Relaxed structures: Fm-3m Ag(111) on R-3c Cr2O3(0001)

3 cells of Ag(111) on 1 of Cr2O3(0001), with [11-2] along [1-210]; the film is strained by −1.1% and −1.1% in the plane and +1.0% along its normal. The learned potential PET-MAD placed the film on the substrate, for up to three pairs of terminations. DFT then relaxed up to 6 Å on each side of the interface, with the rest of the substrate held and the rest of the film rigid, and the same atoms of each slab alone.

The interface (Ag15Cr16O24), relaxed in r2SCAN+rVV10:
55
Lattice="4.943 0 0 -2.4715 4.2808 0 0 0 43.2" pbc="T T F"
Cr -0.002 2.854 7.582
O 1.537 0.067 7.742
O 4.116 1.299 7.741
O 1.758 2.915 7.74
Cr 2.471 1.427 8.65
Cr 4.942 0 8.998
O 3.24 0.105 9.997
O 0.944 1.421 9.999
O 3.231 2.754 9.998
Cr -0.001 2.854 10.85
Cr 2.471 1.427 11.428
O -0.76 1.537 12.268
O 1.521 2.854 12.268
O -0.76 4.171 12.268
Cr 0 0 13.216
Cr 0 2.854 13.591
O 3.423 0 14.539
O 0.76 1.317 14.539
O -1.711 2.964 14.539
Cr 2.471 1.427 15.487
Cr 0 0 15.861
O 1.711 0.11 16.81
O 3.992 1.427 16.81
O 1.711 2.744 16.81
Cr 0 2.854 17.758
Cr 2.471 1.427 18.132
O 0.76 1.537 19.081
O -1.521 2.854 19.081
O 0.76 4.171 19.081
Cr 0 0 20.017
Cr 0 2.854 20.389
O 1.541 0.017 21.325
O 4.158 1.326 21.325
O 1.715 2.937 21.325
Cr 2.471 1.426 22.365
Cr 2.471 4.28 22.578
O 3.285 0.084 23.567
O 0.902 1.392 23.565
O 3.226 2.803 23.566
Cr -0.001 2.852 24.081
Ag 0.821 1.414 26.355
Ag 3.281 2.848 26.353
Ag 0.82 4.28 26.356
Ag 0.005 0.013 28.7
Ag 2.475 1.441 28.703
Ag 0.004 2.868 28.71
Ag 1.662 0.031 31.067
Ag -0.81 1.458 31.067
Ag 1.662 2.885 31.067
Ag 3.311 0.027 33.44
Ag 0.839 1.454 33.44
Ag -1.632 2.881 33.44
Ag 0.015 0.03 35.824
Ag 2.487 1.457 35.824
Ag 0.015 2.884 35.824

The strained slab of Fm-3m Ag(111) alone (Ag15), relaxed in r2SCAN+rVV10:
15
Lattice="4.943 0 0 -2.4715 4.2808 0 0 0 23.04" pbc="T T F"
Ag 3.295 0.009 6.762
Ag 0.825 1.434 6.764
Ag -1.648 2.861 6.762
Ag 0.001 0.007 9.149
Ag 2.473 1.433 9.152
Ag 0 2.861 9.153
Ag 1.651 0.011 11.521
Ag -0.82 1.438 11.521
Ag 1.651 2.865 11.521
Ag 3.3 0.007 13.894
Ag 0.829 1.434 13.894
Ag -1.643 2.861 13.894
Ag 0.004 0.01 16.278
Ag 2.476 1.437 16.278
Ag 0.004 2.864 16.278
